Relaxed surfaces of NbV7O20 (P1)

Miller indices refer to the conventional cell with roughly a = 5.4 Å, b = 6.7 Å, c = 11.5 Å, alpha = 90.0°, beta = 90.5°, gamma = 90.0°. A slab's termination, or an adsorbate's site, needn't be the most stable one. Unless it was free, the lattice is the bulk crystal's, which may come from another functional.

A (001) slab (1 Nb, 20 O and 7 V atoms), relaxed in r2SCAN with the first 12 atoms held:
28
Lattice="5.4148 0 0 0.0218 6.7204 0 0 0 26.4173" pbc="T T F"
V 1.171 4.295 11.376
O 5.14 3.596 11.645
O 2.466 3.258 11.889
O 1.255 5.767 12.267
V 3.755 2.131 12.525
O 5.401 1.41 13.109
O 2.798 1.024 13.274
Nb 0.994 0.122 13.9
O 3.927 3.283 14.075
O 4.966 5.813 14.564
O 2.264 5.343 14.784
V 3.754 4.649 15.036
O 1.191 5.496 7.066
V 1.537 6.024 8.498
O 3.186 6.655 8.536
O 3.935 2.577 8.564
O 0.471 0.657 8.931
V 4.216 1.175 9.218
O 1.32 4.698 9.673
O 3.931 1.294 10.949
O 1.305 1.087 15.566
O 3.932 4.206 16.713
V 1.067 1.116 17.299
O 4.805 1.597 17.626
O 1.375 6.399 17.872
O 2.12 2.326 18.047
V 3.761 2.961 17.996
O 4.154 3.595 19.373
